Relaxed structures: amorphous Si17Ga6Te43.9Se33.1

A learned potential made each cell by melting and quenching, and set its density. DFT then relaxed only the atoms.

A cell of the glass (Ga4Se26Si14Te35), relaxed in r2SCAN-D3:
79
Lattice="13.9844 0 0 0 13.9844 0 0 0 13.9844" pbc="T T T"
Te 8.616 0.218 0.075
Se 4.794 2.642 0.064
Te 13.597 7.909 0.665
Te 6.026 10.043 0.73
Se 3.652 13.327 0.976
Te 8.573 4.138 1.161
Te 5.321 6.306 1.249
Te 3.427 9.671 1.497
Si 11.022 4.423 1.644
Si 4.079 4.155 1.669
Te 12.084 2.149 1.934
Se 1.839 4.461 1.928
Se 0.162 10.216 1.878
Te 7.975 0.151 2.848
Se 10.393 8.92 2.754
Se 1.522 0.95 2.969
Te 3.352 11.645 3.39
Te 8.214 2.874 3.525
Te 12.272 13.007 3.464
Si 2.254 2.978 3.678
Se 4.558 3.22 3.699
Se 11.483 5.356 3.723
Si 10.156 7.165 4.213
Te 0.083 9.251 4.21
Se 8.017 6.439 4.563
Si 11.615 9.634 4.585
Te 4.537 7.625 4.688
Ga 0.175 0.246 4.85
Se 7.722 10.301 5.029
Se 11.128 11.722 5.38
Si 6.832 8.213 5.454
Te 3.501 9.956 5.728
Si 1.406 3.532 5.833
Se 1.106 5.814 5.962
Te 7.954 0.047 6.098
Te 13.223 2.325 6.137
Se 11.039 8.043 6.137
Te 3.61 0.651 6.154
Te 1.654 12.767 6.515
Te 7.021 2.289 7.24
Si 7.501 10.448 7.303
Se 2.997 2.828 7.374
Se 6.688 8.378 7.744
Te 5.934 12.329 8.012
Si 1.317 6.239 8.233
Te 9.203 3.729 8.257
Se 3.545 5.729 8.526
Se 0.886 8.454 8.465
Te 9.553 10.901 8.745
Te 7.524 5.528 9.364
Te 13.691 4.722 9.502
Te 13.735 0.168 9.861
Te 10.491 0.569 10.089
Se 5.885 10.979 10.272
Te 11.828 6.559 10.385
Ga 13.641 8.51 10.555
Si 8.009 11.725 10.617
Te 7.78 0.287 10.687
Se 12.325 10.524 10.772
Se 3.607 1.223 10.933
Ga 4.007 5.584 10.854
Te 9.031 8.488 11.313
Te 6.274 4.077 11.522
Se 5.167 7.622 11.465
Si 1.612 0.289 11.59
Si 13.441 12.302 11.592
Te 11.043 2.79 11.751
Se 1.702 12.036 12.08
Se 2.293 4.77 12.263
Si 2.967 2.661 12.633
Te 1.315 8.215 12.555
Te 9.018 10.92 12.773
Si 6.308 6.301 12.889
Se 8.459 6.974 13.324
Se 1.088 1.616 13.369
Te 12.271 5.192 13.603
Te 5.512 12.563 13.623
Se 12.461 12.947 13.569
Ga 11.217 1.05 13.675

A cell of the glass (Ga6Se27Si13Te35), relaxed in r2SCAN-D3:
81
Lattice="14.0833 0 0 0 14.0833 0 0 0 14.0833" pbc="T T T"
Si 4.814 1.643 0.506
Te 2.67 0.141 0.647
Te 11.714 8 0.874
Ga 4.334 4.545 1.112
Se 5.809 6.459 1.109
Te 1.773 4.949 1.329
Te 2.811 9.094 1.363
Te 10.405 13.181 1.688
Te 12.869 0.38 1.899
Te 13.931 11.712 1.955
Te 11.099 3.122 2.295
Te 7.097 13.613 2.449
Si 4.652 7.762 2.524
Se 5.032 2.647 2.558
Te 8.311 3.074 2.819
Se 0.88 8.45 2.975
Si 11.703 11.434 2.993
Si 1.752 6.371 3.377
Te 10.589 9.237 3.363
Te 6.446 9.369 3.421
Te 4.482 13.529 3.396
Te 8.346 5.432 4.191
Se 3.809 6.663 4.343
Te 4.518 10.906 4.604
Te 0.214 5.262 5.113
Te 11.767 12.492 5.425
Te 8.021 13.357 5.587
Se 10.967 2.529 5.808
Te 9.407 10.969 5.883
Se 3.192 3.189 5.96
Se 6.638 2.228 6.151
Ga 7.581 4.423 6.434
Te 13.543 10.517 6.404
Te 0.315 0.652 6.506
Te 11.421 6.676 6.534
Ga 5.878 12.199 6.582
Se 4.273 13.826 7.134
Te 1.988 5.141 7.167
Se 9.105 7.612 7.191
Si 5.009 3.297 7.319
Si 11.04 4.287 7.314
Si 12.332 1.718 7.443
Se 5.715 5.449 7.543
Te 2.449 10.306 7.801
Se 9.059 4.099 8.438
Te 6.796 10.517 8.417
Se 12.772 3.607 8.63
Se 11.194 0.142 8.673
Si 13.099 10.965 8.867
Se 0.929 0.229 8.983
Te 4.548 8.905 9.039
Si 5.133 0.37 9.167
Ga 9.056 6.442 9.27
Se 7.409 0.149 9.381
Se 4.488 2.537 9.442
Se 11.023 10.18 9.402
Te 0.263 7.27 9.462
Si 13.072 13.213 9.523
Si 0.857 9.718 9.697
Ga 6.569 12.364 10.597
Se 10.913 6.478 10.797
Se 4.306 13.075 10.784
Se 7.324 6.814 10.902
Te 3.738 6.594 11.657
Ga 3.764 9.222 11.688
Se 1.626 10.357 11.698
Te 10.828 11.388 11.68
Se 12.957 12.964 11.784
Te 1.034 6.577 12.025
Te 1.558 0.795 12.247
Te 11.467 2.429 12.194
Si 9.165 6.536 12.208
Te 0.064 3.111 12.279
Se 7.389 11.028 12.385
Se 4.595 3.331 13.114
Te 5.064 10.663 13.431
Se 8.747 4.744 13.604
Te 9.284 8.536 13.808
Si 10.874 4.04 14.017
Se 12.508 5.639 13.979
Se 6.533 0.23 14.06

A cell of the glass (Ga4Se26Si14Te35), relaxed in r2SCAN-D3:
79
Lattice="13.9844 0 0 0 13.9844 0 0 0 13.9844" pbc="T T T"
Se 10.729 2.527 0.06
Te 2.816 0.533 0.446
Te 0.278 9.527 0.367
Ga 2.941 9.844 0.456
Te 7.661 11.807 0.575
Te 0.763 4.407 0.81
Te 5.312 1.486 1.052
Si 1.381 2.153 1.718
Se 13.583 0.694 1.923
Se 11.599 6.533 1.965
Te 7.979 8.316 2.031
Te 9.715 10.597 1.969
Te 10.55 2.905 2.573
Te 6.812 5.413 2.723
Te 6.116 11.62 2.849
Te 0.176 10.396 2.929
Te 2.968 10.82 2.904
Si 5.65 0.127 3.136
Si 1.413 4.865 3.222
Si 9.799 7.174 3.292
Te 9.608 0.548 3.523
Te 2.768 6.939 3.468
Se 2.319 2.8 3.714
Se 7.268 1.298 4.257
Se 8.753 5.441 4.375
Se 13.508 5.112 4.517
Ga 4.993 6.072 4.541
Se 11.137 8.463 4.607
Te 3.72 0.143 4.801
Se 4.747 4.193 6.033
Se 13.498 1.448 6.052
Te 4.504 11.83 6.089
Si 13.746 3.722 6.299
Te 5.909 7.741 6.359
Se 8.107 12.129 6.661
Te 9.763 9.042 6.761
Te 0.771 10.281 7.221
Se 11.854 4.354 7.409
Si 6.025 5.46 7.421
Te 1.931 7.749 7.428
Se 5.98 1.31 7.459
Si 6.192 13.033 7.544
Se 8.156 4.6 7.566
Se 9.505 1.393 7.658
Ga 11.805 1.938 7.659
Se 1.602 4.109 7.656
Se 11.79 12.459 7.816
Si 9.61 13.145 8.049
Te 11.668 7.982 8.397
Te 2.011 0.849 8.457
Te 1.379 12.111 9.181
Te 7.705 8.693 9.412
Te 13.956 4.994 9.562
Si 5.649 0.961 9.684
Se 5.543 5.287 9.679
Si 7.615 4.313 9.762
Se 5.915 12.662 9.782
Se 4.225 8.969 9.876
Si 2.261 7.858 9.975
Ga 9.809 7.349 10.13
Si 11.573 12.973 10.056
Se 9.33 12.623 10.269
Se 3.552 1.534 10.39
Te 11.869 1.575 10.389
Se 9.522 5.035 10.822
Se 0.578 9.012 11.011
Te 7.386 2.153 11.079
Te 2.149 5.637 11.21
Se 7.227 9.695 11.761
Te 12.935 11.751 11.765
Te 0.17 1.536 12.015
Si 4.931 9.398 12.042
Te 13.285 6.931 12.085
Te 10.791 8.386 12.441
Se 3.971 11.309 12.822
Te 11.197 12.954 13.53
Te 10.491 5.908 13.741
Te 4.277 7.689 13.761
Si 12.537 1.073 13.909

A cell of the glass (Ga4Se26Si13Te34), relaxed in r2SCAN-D3:
77
Lattice="13.8712 0 0 0 13.8712 0 0 0 13.8712" pbc="T T T"
Se 2.481 5.008 0.098
Te 10.717 0.399 0.26
Se 8.714 10.706 0.723
Se 6.897 0.447 0.826
Te 12.88 3.593 0.84
Se 6.81 7.345 0.948
Si 10.713 9.58 1.107
Ga 12.659 12.713 1.06
Se 5.84 3.805 1.214
Te 4.845 10.676 1.339
Si 7.07 9.522 1.74
Si 1.129 4.442 1.868
Se 10.745 7.475 1.99
Si 6.987 2.173 2.294
Te 9.331 3.319 2.418
Se 12.028 10.844 2.431
Te 2.194 13.087 2.409
Se 13.772 0.235 2.726
Ga 8.531 7.161 2.746
Se 0.377 6.152 3.163
Se 2.14 3.152 3.452
Te 10.753 1.32 3.946
Se 7.562 9.072 3.902
Te 1.697 11.018 4.108
Te 8.861 13.148 4.096
Se 5.99 1.917 4.294
Te 8.245 5.089 4.252
Si 0.656 4.408 4.7
Te 4.196 10.107 4.681
Se 12.637 3.373 5.263
Te 2.976 7.642 5.453
Si 7.656 0.925 5.558
Se 12.641 9.939 5.987
Se 3.132 0.689 6.15
Se 9.157 2.461 6.366
Te 13.038 13.847 6.412
Se 1.686 5.073 6.621
Te 11.384 5.635 6.592
Se 6.682 13.746 7.32
Se 5.181 3.401 7.361
Te 6.916 10.136 7.415
Si 13.31 11.579 7.444
Si 4.812 1.159 7.61
Te 6.417 7.451 7.802
Ga 13.615 5.825 7.919
Te 7.595 3.731 8.139
Te 3.696 7.781 8.119
Te 10.067 7.777 8.096
Si 12.184 9.089 8.075
Si 2.257 13.75 8.128
Te 1.864 11.282 8.16
Te 0.194 1.221 8.653
Se 0.139 8.001 8.888
Se 11.96 11.067 9.225
Se 5.542 11.045 9.361
Se 3.956 0.404 9.586
Te 10.292 5.144 10.139
Te 2.324 3.536 10.337
Te 8.912 1.081 10.363
Te 13.64 4.707 10.42
Te 11.424 2.643 10.578
Si 5.969 9.749 11.226
Te 6.546 2.582 11.289
Te 5.749 5.673 11.334
Se 8.077 8.991 11.275
Te 4.215 8.002 11.673
Te 9.723 12.911 11.941
Ga 7.718 6.95 12.506
Te 11.534 9.545 12.567
Te 5.402 11.742 12.682
Si 2.189 3.057 12.807
Te 10.012 5.803 12.838
Te 0.371 9.574 12.982
Te 0.649 12.289 13.091
Se 0.195 1.968 13.152
Se 3.523 1.309 13.473
Si 5.694 2.062 13.592

A cell of the glass (Ga6Se26Si13Te35), relaxed in r2SCAN-D3:
80
Lattice="14.026 0 0 0 14.026 0 0 0 14.026" pbc="T T T"
Te 1.397 7.284 0.525
Se 6.64 0.382 0.66
Te 13.7 0.808 0.835
Se 13.124 10.475 0.879
Te 7.132 4.321 1.3
Se 5.163 7.84 1.358
Se 9.553 8.647 1.512
Ga 10.793 10.675 1.749
Se 2.728 10.746 1.844
Si 7.743 1.926 1.934
Te 10.238 1.858 1.889
Si 3.065 8.501 1.98
Si 5.847 13.803 2.721
Te 12.012 6.268 2.949
Se 3.584 13.97 2.937
Te 0.266 4.643 2.971
Te 4.001 4.133 3.351
Se 6.173 11.668 3.454
Si 3.885 11.786 3.532
Se 0.243 12.699 3.696
Se 10.546 11.731 3.871
Se 6.973 1.315 3.996
Se 2.647 7.894 4.153
Si 2.189 5.645 4.264
Te 10.121 5.024 4.458
Ga 12.66 11.415 4.956
Te 12.661 2.144 5.088
Te 8.844 9.298 5.305
Si 0.043 0.032 5.493
Te 13.03 8.857 5.543
Te 6.596 7.738 5.723
Te 3.06 11.056 5.813
Te 10.305 1.121 6.048
Te 4.754 3.67 6.03
Se 2.005 1.023 6.124
Se 7.295 3.82 6.186
Te 2.059 5.183 6.766
Se 9.992 5.922 6.924
Se 13.113 12.683 7.05
Si 3.184 13.272 6.98
Si 7.691 5.914 7.065
Te 13.297 5.236 7.21
Se 5.366 13.947 7.293
Te 9.264 10.729 7.608
Te 0.189 9.429 7.925
Te 11.204 0.684 8.608
Te 3.469 8.324 8.661
Te 5.636 9.944 9.136
Se 7.032 5.785 9.242
Te 13.56 7.073 9.227
Si 4.529 0.34 9.39
Te 2.473 12.904 9.36
Te 4.126 2.834 9.502
Te 9.839 8.645 9.46
Te 9.25 2.294 9.85
Ga 7.234 8.089 9.916
Te 8.155 13.755 9.863
Te 3.059 6.368 10.895
Se 5.933 13.742 11.089
Se 0.465 2.899 11.309
Te 10.275 6.026 11.395
Se 0.424 9.487 11.377
Te 13.308 13.121 11.382
Si 2.748 2.839 11.656
Te 10.309 10.521 11.878
Si 2.123 8.273 12.342
Se 7.05 7.629 12.443
Se 3.687 9.925 12.427
Si 0.569 0.948 12.511
Se 2.879 0.786 12.679
Te 8.371 4.113 12.807
Se 3.523 4.511 12.936
Ga 12.54 9.187 12.906
Te 10.061 1.95 13.128
Te 12.336 6.57 13.088
Si 5.516 9.109 13.485
Ga 8.538 9.337 13.521
Se 6.768 10.946 13.747
Ga 12.607 12.694 13.859
Se 10.177 12.323 14.024

A cell of the glass (Ga4Se27Si14Te35), relaxed in r2SCAN-D3:
80
Lattice="14.0421 0 0 0 14.0421 0 0 0 14.0421" pbc="T T T"
Te 5.559 11.195 0.179
Se 9.511 9.398 0.266
Se 12.751 11.605 0.292
Se 4.042 6.335 0.491
Te 8.355 0.602 0.551
Si 0.448 7.471 0.93
Se 3.077 2.792 1
Te 5.582 0.148 1.219
Te 2.233 13.004 1.198
Se 12.323 7.977 1.387
Te 12.253 1.217 1.991
Te 10.017 13.572 2.45
Si 5.06 10.671 2.631
Se 6.92 4.349 2.882
Se 1.687 7.145 2.855
Te 0.427 0.069 3.085
Se 5.702 8.546 3.222
Te 2.628 11.084 3.245
Te 9.359 3.945 3.611
Se 9.272 9.841 3.945
Se 6.353 11.938 4.051
Te 9.517 7.25 4.21
Te 2.242 3.209 4.335
Si 7.095 9.812 4.524
Se 3.804 5.175 4.559
Si 0.667 7.956 4.695
Se 12.847 9.304 4.719
Si 5.754 4.001 4.849
Te 5.068 1.603 5.248
Se 13.296 2.046 5.667
Se 13.636 6.03 5.708
Se 2.367 8.77 5.899
Te 7.711 0.921 6.035
Ga 8.79 3.379 6.119
Si 12.313 7.828 6.349
Te 2.529 12.835 6.389
Se 10.147 7.336 6.685
Se 10.642 13.962 6.725
Te 6.918 5.042 6.788
Te 6.702 9.098 6.918
Te 1.306 2.85 6.974
Se 0.235 11.979 7
Si 11.787 1.811 7.367
Te 8.477 11.114 7.536
Se 10.585 3.691 7.639
Ga 1.103 9.857 7.663
Ga 0.415 6.164 8.116
Te 2.945 6.061 8.433
Se 13.24 8.352 8.421
Ga 7.078 0.587 8.615
Te 5.68 12.447 8.573
Te 3.31 13.894 8.884
Si 10.735 13.792 9.037
Se 12.6 1.06 9.373
Te 5.33 2.342 9.566
Te 2.754 9.945 9.717
Se 11.361 11.717 9.726
Si 9.25 10.809 9.926
Te 13.661 4.494 9.968
Se 8.978 0.697 10.08
Te 6.992 4.587 10.194
Se 9.21 8.614 10.523
Te 2.348 7.431 10.811
Te 11.366 5.574 10.998
Te 1.374 12.301 11.3
Se 8.104 11.754 11.647
Se 3.048 3.904 11.725
Se 12.64 9.19 11.84
Te 5.374 0.87 12.378
Si 8.254 9.587 12.399
Te 10.389 3.579 12.649
Te 0.907 0.743 12.751
Te 7.79 4.508 12.795
Si 0.138 10.636 12.817
Si 3.139 1.974 12.91
Te 6.077 8.584 13.074
Te 1.948 9.137 13.756
Si 2.717 4.763 13.868
Te 0.227 5.243 13.882
Si 11.742 9.585 13.89
